Relaxed structures from a DFT study of Mn at the Σ9 (114)[1-10] symmetric tilt grain boundary in fcc Ir

They can include metastable forms and reference structures, such as a clean host or a free molecule. Learned potentials proposed many of the starting structures, and made any amorphous part.

A periodic cell (Ir199Mn, net moment 3.4 μB), relaxed in r2SCAN with the first 36 atoms held:
200
Lattice="10.8752 0 0 5.4376 11.5349 0 0 0 23.2829" pbc="T T T"
Ir 4.758 9.458 0.509
Ir 7.477 9.458 0.509
Ir 10.196 9.458 0.509
Ir 12.914 9.458 0.509
Ir 3.399 4.571 0.567
Ir 6.117 4.571 0.567
Ir 8.836 4.571 0.567
Ir 11.555 4.571 0.567
Ir 0.68 0.226 0.78
Ir 3.399 0.226 0.78
Ir 6.117 0.226 0.78
Ir 8.836 0.226 0.78
Ir 6.117 7.232 1.702
Ir 8.836 7.232 1.702
Ir 11.555 7.232 1.702
Ir 14.274 7.232 1.702
Ir 2.039 2.496 1.785
Ir 4.758 2.496 1.785
Ir 7.477 2.496 1.785
Ir 10.196 2.496 1.785
Ir 4.758 4.405 21.476
Ir 7.477 4.405 21.476
Ir 10.196 4.405 21.476
Ir 12.914 4.405 21.476
Ir 6.117 8.802 21.663
Ir 8.836 8.802 21.663
Ir 11.555 8.802 21.663
Ir 14.274 8.802 21.663
Ir 2.039 1.825 22.407
Ir 4.758 1.825 22.407
Ir 7.477 1.825 22.407
Ir 10.196 1.825 22.407
Ir 4.758 6.691 22.827
Ir 7.477 6.691 22.827
Ir 10.196 6.691 22.827
Ir 12.914 6.691 22.827
Ir 6.119 9.699 2.72
Ir 8.836 9.699 2.72
Ir 11.551 9.697 2.726
Ir 14.28 9.698 2.726
Ir 4.759 5.189 2.88
Ir 7.478 5.194 2.884
Ir 10.197 5.189 2.88
Ir 12.915 5.19 2.88
Ir 0.679 0.72 3.389
Ir 3.398 0.72 3.389
Ir 6.12 0.723 3.383
Ir 8.833 0.722 3.383
Ir 4.763 7.77 3.96
Ir 7.478 7.775 3.965
Ir 10.192 7.77 3.96
Ir 12.915 7.77 3.96
Ir 3.399 3.272 4.181
Ir 6.121 3.274 4.176
Ir 8.835 3.274 4.176
Ir 11.557 3.273 4.181
Ir 7.478 10.386 4.896
Ir 10.201 10.382 4.88
Ir 12.915 10.385 4.89
Ir 15.63 10.382 4.88
Ir 3.4 5.848 5.201
Ir 6.115 5.839 5.204
Ir 8.84 5.839 5.204
Ir 11.555 5.848 5.201
Ir 2.041 1.37 5.638
Ir 4.758 1.37 5.626
Ir 7.479 1.37 5.629
Ir 10.199 1.369 5.626
Ir 6.121 8.455 6.213
Ir 8.834 8.456 6.213
Ir 11.554 8.451 6.207
Ir 14.277 8.451 6.208
Ir 2.039 3.903 6.458
Ir 4.759 3.9 6.455
Ir 7.477 3.9 6.459
Ir 10.194 3.9 6.455
Ir 11.551 10.981 7.136
Ir 14.281 10.981 7.136
Ir 6.125 10.988 7.151
Ir 8.831 10.988 7.151
Ir 4.764 6.536 7.488
Ir 7.478 6.529 7.49
Ir 10.192 6.536 7.488
Ir 12.916 6.529 7.483
Ir 3.402 1.974 7.899
Ir 6.114 1.958 7.909
Ir 8.84 1.958 7.909
Ir 11.553 1.974 7.9
Ir 4.769 9.061 8.518
Ir 7.478 9.079 8.53
Ir 10.186 9.061 8.518
Ir 12.915 9.055 8.514
Ir 3.403 4.592 8.626
Ir 6.116 4.581 8.63
Ir 8.838 4.581 8.63
Ir 11.552 4.592 8.626
Ir 4.755 0.078 9.44
Ir 10.205 0.079 9.44
Ir 7.48 0.1 9.454
Mn 2.042 0.155 9.607
Ir 3.401 7.137 9.824
Ir 6.118 7.125 9.824
Ir 8.838 7.125 9.825
Ir 11.555 7.137 9.824
Ir 4.749 2.741 10.022
Ir 7.477 2.741 10.02
Ir 10.206 2.742 10.022
Ir 2.04 2.783 10.024
Ir 6.102 9.655 10.791
Ir 8.857 9.656 10.791
Ir 11.563 9.692 10.771
Ir 14.271 9.692 10.771
Ir 3.401 4.87 11.178
Ir 6.118 4.852 11.18
Ir 8.838 4.852 11.18
Ir 11.554 4.871 11.178
Ir 3.386 1.989 12.116
Ir 11.568 1.989 12.117
Ir 6.115 2.055 12.139
Ir 8.839 2.055 12.139
Ir 4.758 6.964 12.21
Ir 7.477 6.988 12.192
Ir 10.197 6.964 12.211
Ir 12.915 6.983 12.203
Ir 10.199 11.273 12.422
Ir 12.917 11.29 12.418
Ir 15.635 11.274 12.423
Ir 7.479 11.223 12.457
Ir 2.04 4.289 13.324
Ir 4.758 4.291 13.33
Ir 7.478 4.288 13.332
Ir 10.198 4.291 13.33
Ir 11.557 9.035 13.443
Ir 14.275 9.034 13.444
Ir 6.117 9.023 13.463
Ir 8.839 9.022 13.465
Ir 2.039 1.829 14.346
Ir 4.753 1.831 14.35
Ir 10.2 1.831 14.35
Ir 7.476 1.829 14.354
Ir 3.397 6.334 14.518
Ir 6.118 6.335 14.517
Ir 8.837 6.334 14.517
Ir 11.558 6.334 14.518
Ir 10.199 10.812 15.035
Ir 12.915 10.814 15.031
Ir 15.632 10.812 15.035
Ir 7.478 10.811 15.063
Ir 3.398 3.757 15.589
Ir 6.117 3.757 15.593
Ir 8.837 3.756 15.593
Ir 11.556 3.757 15.589
Ir 7.477 8.248 15.826
Ir 4.755 8.253 15.823
Ir 10.199 8.253 15.823
Ir 12.915 8.255 15.822
Ir 0.681 1.152 16.526
Ir 3.397 1.152 16.526
Ir 6.116 1.153 16.525
Ir 8.838 1.153 16.525
Ir 4.758 5.684 16.839
Ir 7.477 5.684 16.839
Ir 10.197 5.685 16.839
Ir 12.915 5.684 16.839
Ir 6.116 10.16 17.269
Ir 8.839 10.161 17.269
Ir 11.556 10.161 17.266
Ir 14.274 10.161 17.266
Ir 2.039 3.09 17.848
Ir 4.758 3.09 17.848
Ir 7.477 3.09 17.849
Ir 10.196 3.09 17.848
Ir 6.116 7.63 18.102
Ir 8.837 7.63 18.102
Ir 11.556 7.63 18.102
Ir 14.272 7.631 18.102
Ir 2.039 0.561 18.779
Ir 4.758 0.56 18.778
Ir 7.477 0.559 18.775
Ir 10.195 0.56 18.777
Ir 3.399 5.012 19.127
Ir 6.117 5.012 19.128
Ir 8.836 5.012 19.128
Ir 11.555 5.012 19.126
Ir 4.757 9.575 19.545
Ir 7.477 9.575 19.544
Ir 10.197 9.575 19.545
Ir 12.915 9.575 19.544
Ir 3.398 2.488 20.159
Ir 6.117 2.488 20.158
Ir 8.835 2.488 20.158
Ir 11.554 2.488 20.159
Ir 4.756 6.951 20.279
Ir 7.476 6.951 20.279
Ir 10.195 6.951 20.28
Ir 12.914 6.95 20.28
Ir 6.117 11.436 21.081
Ir 8.836 11.436 21.081
Ir 11.555 11.436 21.08
Ir 14.274 11.436 21.08

A periodic cell (Ir199Mn, net moment 2.4 μB), relaxed in r2SCAN with the first 36 atoms held:
200
Lattice="10.8752 0 0 5.4376 11.5349 0 0 0 23.2829" pbc="T T T"
Ir 4.758 9.458 0.509
Ir 7.477 9.458 0.509
Ir 10.196 9.458 0.509
Ir 12.914 9.458 0.509
Ir 3.399 4.571 0.567
Ir 6.117 4.571 0.567
Ir 8.836 4.571 0.567
Ir 11.555 4.571 0.567
Ir 0.68 0.226 0.78
Ir 3.399 0.226 0.78
Ir 6.117 0.226 0.78
Ir 8.836 0.226 0.78
Ir 6.117 7.232 1.702
Ir 8.836 7.232 1.702
Ir 11.555 7.232 1.702
Ir 14.274 7.232 1.702
Ir 2.039 2.496 1.785
Ir 4.758 2.496 1.785
Ir 7.477 2.496 1.785
Ir 10.196 2.496 1.785
Ir 4.758 4.405 21.476
Ir 7.477 4.405 21.476
Ir 10.196 4.405 21.476
Ir 12.914 4.405 21.476
Ir 6.117 8.802 21.663
Ir 8.836 8.802 21.663
Ir 11.555 8.802 21.663
Ir 14.274 8.802 21.663
Ir 2.039 1.825 22.407
Ir 4.758 1.825 22.407
Ir 7.477 1.825 22.407
Ir 10.196 1.825 22.407
Ir 4.758 6.691 22.827
Ir 7.477 6.691 22.827
Ir 10.196 6.691 22.827
Ir 12.914 6.691 22.827
Ir 6.118 9.696 2.725
Ir 8.836 9.696 2.723
Ir 11.556 9.698 2.722
Ir 14.275 9.696 2.723
Ir 4.76 5.189 2.881
Ir 7.477 5.189 2.881
Ir 10.197 5.188 2.884
Ir 12.915 5.188 2.884
Ir 0.679 0.716 3.387
Ir 3.392 0.719 3.382
Ir 6.117 0.716 3.382
Ir 8.841 0.719 3.382
Ir 4.755 7.766 3.96
Ir 7.481 7.766 3.96
Ir 10.196 7.772 3.959
Ir 12.915 7.772 3.96
Ir 3.4 3.272 4.178
Ir 6.119 3.272 4.183
Ir 8.837 3.272 4.178
Ir 11.556 3.27 4.188
Ir 7.474 10.384 4.894
Ir 10.194 10.384 4.893
Ir 12.917 10.384 4.893
Ir 15.637 10.384 4.894
Ir 3.401 5.846 5.2
Ir 8.835 5.847 5.2
Ir 11.556 5.845 5.206
Ir 6.118 5.852 5.209
Ir 2.036 1.372 5.634
Ir 4.756 1.371 5.619
Ir 7.483 1.371 5.619
Ir 10.203 1.373 5.634
Ir 6.118 8.439 6.209
Ir 8.835 8.449 6.211
Ir 11.556 8.444 6.21
Ir 14.277 8.449 6.211
Ir 2.038 3.895 6.457
Ir 4.754 3.896 6.456
Ir 7.48 3.896 6.456
Ir 10.196 3.895 6.457
Ir 8.829 10.98 7.144
Ir 11.556 10.975 7.142
Ir 14.284 10.981 7.144
Ir 6.119 10.995 7.159
Ir 4.756 6.519 7.492
Ir 7.481 6.52 7.492
Ir 10.198 6.522 7.488
Ir 12.914 6.522 7.488
Ir 3.4 1.962 7.901
Ir 6.118 1.956 7.902
Ir 8.836 1.962 7.901
Mn 11.556 1.966 7.888
Ir 4.76 9.046 8.52
Ir 7.476 9.046 8.52
Ir 10.195 9.048 8.519
Ir 12.916 9.048 8.519
Ir 3.39 4.572 8.631
Ir 6.117 4.574 8.63
Ir 8.844 4.572 8.63
Ir 11.555 4.56 8.621
Ir 4.757 0.097 9.449
Ir 7.483 0.097 9.45
Ir 2.041 0.086 9.457
Ir 10.199 0.086 9.457
Ir 3.397 7.125 9.829
Ir 6.118 7.127 9.832
Ir 8.839 7.126 9.83
Ir 11.556 7.132 9.835
Ir 2.027 2.723 10
Ir 4.754 2.732 10.02
Ir 7.483 2.732 10.02
Ir 10.209 2.723 10
Ir 6.12 9.699 10.769
Ir 8.841 9.694 10.771
Ir 11.557 9.695 10.769
Ir 14.275 9.694 10.771
Ir 3.399 4.845 11.179
Ir 6.118 4.842 11.179
Ir 8.837 4.845 11.179
Ir 11.556 4.834 11.173
Ir 3.398 2.084 12.149
Ir 6.118 2.079 12.146
Ir 8.838 2.083 12.148
Ir 11.555 2.081 12.138
Ir 4.756 6.957 12.206
Ir 7.479 6.957 12.206
Ir 10.197 6.963 12.205
Ir 12.915 6.963 12.205
Ir 7.479 11.309 12.414
Ir 10.198 11.307 12.411
Ir 12.916 11.307 12.411
Ir 15.636 11.308 12.415
Ir 2.039 4.3 13.339
Ir 4.759 4.3 13.34
Ir 7.478 4.3 13.341
Ir 10.198 4.3 13.339
Ir 6.118 9.039 13.428
Ir 8.837 9.036 13.434
Ir 11.556 9.039 13.429
Ir 14.275 9.037 13.433
Ir 2.037 1.834 14.357
Ir 4.756 1.834 14.356
Ir 7.479 1.834 14.356
Ir 10.197 1.835 14.357
Ir 3.399 6.344 14.522
Ir 6.118 6.346 14.521
Ir 8.838 6.345 14.521
Ir 11.556 6.346 14.52
Ir 7.478 10.816 15.027
Ir 10.196 10.817 15.025
Ir 12.915 10.817 15.025
Ir 15.634 10.815 15.027
Ir 3.398 3.763 15.598
Ir 6.117 3.76 15.598
Ir 8.836 3.763 15.598
Ir 11.555 3.762 15.597
Ir 4.758 8.262 15.82
Ir 7.477 8.262 15.82
Ir 10.196 8.263 15.82
Ir 12.915 8.262 15.82
Ir 0.68 1.153 16.529
Ir 3.399 1.154 16.529
Ir 6.117 1.154 16.528
Ir 8.836 1.154 16.529
Ir 4.759 5.689 16.843
Ir 7.477 5.689 16.843
Ir 10.196 5.69 16.843
Ir 12.915 5.69 16.843
Ir 6.118 10.165 17.263
Ir 8.837 10.165 17.263
Ir 11.556 10.165 17.262
Ir 14.274 10.165 17.263
Ir 4.758 3.091 17.85
Ir 7.477 3.091 17.85
Ir 2.039 3.091 17.85
Ir 10.196 3.091 17.85
Ir 6.117 7.636 18.099
Ir 8.836 7.637 18.099
Ir 11.555 7.636 18.099
Ir 14.274 7.637 18.099
Ir 2.039 0.561 18.779
Ir 4.758 0.562 18.778
Ir 7.477 0.562 18.778
Ir 10.196 0.562 18.778
Ir 3.399 5.013 19.13
Ir 6.118 5.013 19.13
Ir 8.836 5.013 19.13
Ir 11.555 5.013 19.129
Ir 4.758 9.577 19.543
Ir 7.477 9.577 19.543
Ir 10.196 9.577 19.543
Ir 12.915 9.577 19.543
Ir 3.397 2.489 20.16
Ir 6.116 2.489 20.159
Ir 8.835 2.489 20.16
Ir 11.554 2.489 20.16
Ir 4.757 6.953 20.277
Ir 7.476 6.954 20.277
Ir 10.195 6.954 20.277
Ir 12.914 6.954 20.277
Ir 6.117 11.436 21.084
Ir 8.836 11.437 21.08
Ir 11.555 11.436 21.081
Ir 14.274 11.437 21.081

A slab (Ir199Mn, net moment 3.6 μB), relaxed in r2SCAN with the first 36 atoms held:
200
Lattice="10.8752 0 0 5.4376 11.5349 0 0 0 35.73" pbc="T T F"
Ir 2.04 4.224 15.573
Ir 4.759 4.224 15.573
Ir 7.477 4.224 15.573
Ir 10.196 4.224 15.573
Ir 6.118 8.422 16.151
Ir 8.837 8.422 16.151
Ir 11.555 8.422 16.151
Ir 14.274 8.422 16.151
Ir 2.04 1.862 16.715
Ir 4.759 1.862 16.715
Ir 7.477 1.862 16.715
Ir 10.196 1.862 16.715
Ir 4.759 6.303 17.214
Ir 7.477 6.303 17.214
Ir 10.196 6.303 17.214
Ir 12.915 6.303 17.214
Ir 4.759 9.906 17.844
Ir 7.477 9.906 17.844
Ir 10.196 9.906 17.844
Ir 12.915 9.906 17.844
Ir 3.399 4.138 17.882
Ir 6.118 4.138 17.882
Ir 8.837 4.138 17.882
Ir 11.555 4.138 17.882
Ir 0.68 0.536 18.513
Ir 3.399 0.536 18.513
Ir 6.118 0.536 18.513
Ir 8.837 0.536 18.513
Ir 6.118 7.629 19.012
Ir 8.837 7.629 19.012
Ir 11.555 7.629 19.012
Ir 14.274 7.629 19.012
Ir 2.04 2.655 19.575
Ir 4.759 2.655 19.575
Ir 7.477 2.655 19.575
Ir 10.196 2.655 19.575
Ir 3.4 1.842 6.499
Ir 6.119 1.842 6.499
Ir 8.838 1.842 6.499
Ir 11.557 1.842 6.499
Ir 7.479 11.047 7.016
Ir 10.198 11.047 7.016
Ir 12.917 11.047 7.016
Ir 15.636 11.047 7.016
Ir 2.041 4.011 7.608
Ir 4.76 4.011 7.608
Ir 7.479 4.011 7.608
Ir 10.198 4.011 7.608
Ir 6.119 8.862 7.997
Ir 8.838 8.862 7.997
Ir 11.557 8.862 7.997
Ir 14.275 8.862 7.997
Ir 2.04 1.547 8.662
Ir 4.759 1.547 8.662
Ir 7.478 1.547 8.662
Ir 10.197 1.547 8.662
Ir 3.401 6.059 8.78
Ir 6.12 6.06 8.78
Ir 8.839 6.059 8.78
Ir 11.558 6.06 8.78
Ir 7.479 10.556 9.517
Ir 10.197 10.556 9.517
Ir 12.916 10.556 9.517
Ir 15.635 10.556 9.517
Ir 3.4 3.507 9.859
Ir 6.119 3.507 9.859
Ir 8.837 3.507 9.859
Ir 11.556 3.507 9.859
Ir 4.758 7.958 10.163
Ir 7.477 7.958 10.163
Ir 10.196 7.958 10.163
Ir 12.915 7.958 10.163
Ir 0.681 0.902 10.874
Ir 3.4 0.902 10.874
Ir 6.119 0.902 10.874
Ir 8.838 0.902 10.874
Ir 4.758 5.462 11.094
Ir 7.477 5.462 11.094
Ir 10.196 5.462 11.095
Ir 12.915 5.462 11.095
Ir 6.119 9.915 11.723
Ir 8.837 9.915 11.723
Ir 11.556 9.915 11.723
Ir 14.275 9.915 11.723
Ir 2.04 2.855 12.108
Ir 4.759 2.855 12.108
Ir 7.478 2.855 12.108
Ir 10.197 2.855 12.108
Ir 6.119 7.39 12.469
Ir 8.837 7.39 12.468
Ir 11.556 7.39 12.468
Ir 14.275 7.39 12.469
Ir 2.041 0.29 13.168
Ir 4.759 0.29 13.168
Ir 7.478 0.29 13.168
Ir 10.197 0.29 13.168
Ir 3.399 4.8 13.34
Ir 6.118 4.801 13.339
Ir 8.837 4.8 13.34
Ir 11.555 4.8 13.34
Ir 4.759 9.324 14.005
Ir 7.478 9.324 14.005
Ir 10.197 9.324 14.005
Ir 12.915 9.324 14.005
Ir 3.4 2.228 14.401
Ir 6.118 2.228 14.401
Ir 8.837 2.228 14.401
Ir 11.556 2.228 14.401
Ir 4.759 6.699 14.641
Ir 7.478 6.699 14.641
Ir 10.196 6.699 14.641
Ir 12.915 6.699 14.641
Ir 6.117 11.208 15.566
Ir 8.836 11.207 15.566
Ir 11.555 11.208 15.566
Ir 14.273 11.207 15.566
Ir 4.756 5.443 20.178
Ir 7.478 5.444 20.179
Ir 10.194 5.44 20.15
Ir 12.915 5.44 20.152
Ir 6.118 9.987 20.152
Ir 8.837 9.987 20.154
Ir 11.555 9.987 20.154
Ir 14.273 9.987 20.154
Ir 0.68 0.931 21.085
Ir 3.399 0.93 21.083
Ir 6.118 0.929 21.083
Ir 8.837 0.93 21.083
Ir 4.76 7.997 21.326
Ir 7.477 7.997 21.326
Ir 10.198 7.992 21.328
Ir 12.914 7.992 21.328
Ir 3.399 3.553 21.72
Ir 6.118 3.553 21.723
Ir 8.838 3.553 21.72
Ir 11.556 3.556 21.724
Ir 7.477 10.564 22.385
Ir 10.198 10.564 22.388
Ir 12.913 10.564 22.388
Ir 15.634 10.565 22.385
Ir 3.399 6.055 22.556
Ir 6.119 6.054 22.556
Ir 8.838 6.055 22.556
Ir 11.556 6.054 22.565
Ir 2.045 1.617 23.258
Ir 4.761 1.624 23.254
Ir 7.476 1.624 23.254
Ir 10.193 1.617 23.258
Ir 6.119 8.621 23.618
Ir 8.84 8.621 23.62
Ir 11.556 8.618 23.629
Ir 14.273 8.621 23.62
Ir 2.037 4.147 24.008
Ir 4.757 4.148 24.003
Ir 7.48 4.148 24.003
Ir 10.2 4.147 24.008
Ir 6.118 11.241 24.631
Ir 8.832 11.236 24.623
Ir 11.556 11.226 24.637
Ir 14.28 11.236 24.623
Ir 4.761 6.667 24.847
Ir 7.478 6.667 24.848
Ir 10.199 6.672 24.864
Ir 12.914 6.671 24.864
Ir 3.4 2.195 25.559
Ir 6.118 2.185 25.569
Ir 8.836 2.195 25.559
Ir 11.556 2.184 25.567
Ir 4.763 9.274 25.856
Ir 7.474 9.275 25.856
Ir 10.197 9.282 25.875
Ir 12.916 9.282 25.875
Ir 3.397 4.796 26.207
Ir 6.119 4.785 26.207
Ir 8.842 4.796 26.207
Ir 11.557 4.776 26.221
Ir 2.046 0.287 26.945
Ir 4.762 0.288 26.939
Ir 7.478 0.288 26.939
Ir 10.194 0.287 26.945
Ir 6.119 7.313 27.071
Ir 8.823 7.329 27.058
Mn 11.556 7.283 27.052
Ir 14.289 7.329 27.058
Ir 2.043 3.082 27.727
Ir 4.759 3.095 27.727
Ir 7.479 3.095 27.727
Ir 10.196 3.082 27.728
Ir 11.557 9.723 28.114
Ir 6.119 9.782 28.113
Ir 8.845 9.775 28.105
Ir 14.269 9.776 28.104
Ir 3.39 5.28 28.699
Ir 6.12 5.271 28.712
Ir 8.851 5.28 28.699
Ir 11.557 5.282 28.706
Ir 4.751 7.594 29.226
Ir 7.488 7.595 29.226
Ir 10.203 7.6 29.181
Ir 12.911 7.6 29.181

A slab (Ir199Mn, net moment 4.2 μB), relaxed in r2SCAN with the first 36 atoms held:
200
Lattice="10.8752 0 0 5.4376 11.5349 0 0 0 35.73" pbc="T T F"
Ir 2.04 4.224 15.573
Ir 4.759 4.224 15.573
Ir 7.477 4.224 15.573
Ir 10.196 4.224 15.573
Ir 6.118 8.422 16.151
Ir 8.837 8.422 16.151
Ir 11.555 8.422 16.151
Ir 14.274 8.422 16.151
Ir 2.04 1.862 16.715
Ir 4.759 1.862 16.715
Ir 7.477 1.862 16.715
Ir 10.196 1.862 16.715
Ir 4.759 6.303 17.214
Ir 7.477 6.303 17.214
Ir 10.196 6.303 17.214
Ir 12.915 6.303 17.214
Ir 4.759 9.906 17.844
Ir 7.477 9.906 17.844
Ir 10.196 9.906 17.844
Ir 12.915 9.906 17.844
Ir 3.399 4.138 17.882
Ir 6.118 4.138 17.882
Ir 8.837 4.138 17.882
Ir 11.555 4.138 17.882
Ir 0.68 0.536 18.513
Ir 3.399 0.536 18.513
Ir 6.118 0.536 18.513
Ir 8.837 0.536 18.513
Ir 6.118 7.629 19.012
Ir 8.837 7.629 19.012
Ir 11.555 7.629 19.012
Ir 14.274 7.629 19.012
Ir 2.04 2.655 19.575
Ir 4.759 2.655 19.575
Ir 7.477 2.655 19.575
Ir 10.196 2.655 19.575
Mn 11.554 1.945 6.343
Ir 3.477 1.83 6.495
Ir 8.756 1.83 6.495
Ir 6.116 1.855 6.51
Ir 7.477 11.024 7.027
Ir 10.182 11.039 7.02
Ir 12.925 11.039 7.02
Ir 15.631 11.024 7.027
Ir 2.041 4.041 7.626
Ir 4.742 4.008 7.611
Ir 7.492 4.008 7.612
Ir 10.192 4.041 7.626
Ir 11.554 8.844 8.01
Ir 6.117 8.855 8.001
Ir 8.834 8.873 7.997
Ir 14.274 8.873 7.998
Ir 2.01 1.551 8.626
Ir 10.222 1.551 8.626
Ir 4.742 1.547 8.675
Ir 7.49 1.547 8.675
Ir 3.405 6.07 8.784
Ir 6.118 6.062 8.781
Ir 8.83 6.071 8.784
Ir 11.555 6.069 8.769
Ir 7.473 10.56 9.527
Ir 10.195 10.556 9.521
Ir 12.914 10.557 9.521
Ir 15.636 10.56 9.527
Ir 11.554 3.501 9.836
Ir 3.392 3.496 9.859
Ir 6.116 3.507 9.856
Ir 8.84 3.496 9.859
Ir 4.758 7.955 10.168
Ir 7.474 7.954 10.168
Ir 10.193 7.962 10.169
Ir 12.914 7.962 10.17
Ir 0.679 0.915 10.863
Ir 3.401 0.901 10.882
Ir 6.117 0.902 10.871
Ir 8.833 0.901 10.882
Ir 4.756 5.46 11.093
Ir 7.476 5.46 11.093
Ir 10.196 5.463 11.095
Ir 12.911 5.464 11.095
Ir 6.117 9.922 11.726
Ir 8.832 9.913 11.724
Ir 11.554 9.915 11.726
Ir 14.276 9.913 11.724
Ir 2.039 2.856 12.108
Ir 4.758 2.859 12.107
Ir 7.476 2.859 12.108
Ir 10.195 2.856 12.108
Ir 6.117 7.394 12.469
Ir 8.838 7.389 12.47
Ir 11.555 7.391 12.473
Ir 14.272 7.389 12.471
Ir 2.035 0.291 13.166
Ir 4.75 0.292 13.156
Ir 7.485 0.292 13.156
Ir 10.2 0.292 13.165
Ir 3.398 4.801 13.339
Ir 6.117 4.801 13.34
Ir 8.836 4.802 13.339
Ir 11.555 4.798 13.34
Ir 4.758 9.324 14.005
Ir 7.477 9.324 14.005
Ir 10.195 9.326 14.006
Ir 12.915 9.326 14.006
Ir 3.398 2.228 14.402
Ir 6.118 2.228 14.397
Ir 8.837 2.229 14.402
Ir 11.555 2.227 14.403
Ir 4.758 6.698 14.643
Ir 7.476 6.698 14.643
Ir 10.195 6.699 14.642
Ir 12.914 6.699 14.642
Ir 11.554 11.225 15.535
Ir 6.116 11.21 15.571
Ir 8.837 11.204 15.577
Ir 14.271 11.203 15.577
Ir 4.758 5.441 20.16
Ir 7.477 5.441 20.16
Ir 10.195 5.441 20.161
Ir 12.915 5.44 20.161
Ir 6.118 9.987 20.154
Ir 8.837 9.988 20.154
Ir 11.555 9.987 20.153
Ir 14.274 9.988 20.154
Ir 0.681 0.931 21.084
Ir 3.4 0.931 21.085
Ir 6.119 0.931 21.085
Ir 8.837 0.931 21.085
Ir 4.759 7.995 21.326
Ir 7.478 7.994 21.326
Ir 10.197 7.994 21.326
Ir 12.916 7.994 21.326
Ir 3.4 3.556 21.721
Ir 6.119 3.557 21.721
Ir 8.838 3.556 21.721
Ir 11.557 3.557 21.721
Ir 7.478 10.569 22.386
Ir 10.197 10.569 22.387
Ir 12.916 10.569 22.387
Ir 15.634 10.569 22.386
Ir 3.401 6.057 22.559
Ir 6.119 6.057 22.559
Ir 8.838 6.057 22.559
Ir 11.557 6.057 22.559
Ir 2.041 1.624 23.257
Ir 4.76 1.624 23.257
Ir 7.479 1.624 23.257
Ir 10.197 1.624 23.257
Ir 6.119 8.624 23.617
Ir 8.838 8.624 23.617
Ir 11.557 8.624 23.617
Ir 14.276 8.624 23.617
Ir 2.041 4.148 24.003
Ir 4.76 4.148 24.003
Ir 7.479 4.148 24.003
Ir 10.197 4.148 24.003
Ir 6.119 11.231 24.631
Ir 8.838 11.231 24.631
Ir 11.556 11.231 24.631
Ir 14.275 11.231 24.631
Ir 4.761 6.671 24.852
Ir 7.479 6.671 24.852
Ir 10.198 6.671 24.852
Ir 12.917 6.671 24.852
Ir 3.4 2.193 25.563
Ir 6.119 2.193 25.563
Ir 8.838 2.192 25.563
Ir 11.557 2.192 25.563
Ir 4.76 9.277 25.867
Ir 7.479 9.277 25.867
Ir 10.198 9.277 25.867
Ir 12.917 9.277 25.867
Ir 3.401 4.79 26.209
Ir 6.12 4.79 26.209
Ir 8.839 4.79 26.209
Ir 11.558 4.79 26.209
Ir 2.043 0.294 26.945
Ir 4.762 0.294 26.945
Ir 7.48 0.294 26.945
Ir 10.199 0.294 26.945
Ir 6.12 7.317 27.063
Ir 8.838 7.317 27.063
Ir 11.557 7.317 27.063
Ir 14.276 7.317 27.063
Ir 2.042 3.096 27.729
Ir 4.761 3.096 27.729
Ir 7.48 3.096 27.729
Ir 10.198 3.096 27.729
Ir 6.121 9.78 28.118
Ir 8.839 9.78 28.118
Ir 11.558 9.78 28.118
Ir 14.277 9.78 28.118
Ir 3.403 5.282 28.71
Ir 6.121 5.282 28.71
Ir 8.84 5.282 28.71
Ir 11.559 5.282 28.71
Ir 4.761 7.612 29.226
Ir 7.48 7.612 29.226
Ir 10.199 7.612 29.226
Ir 12.918 7.612 29.226
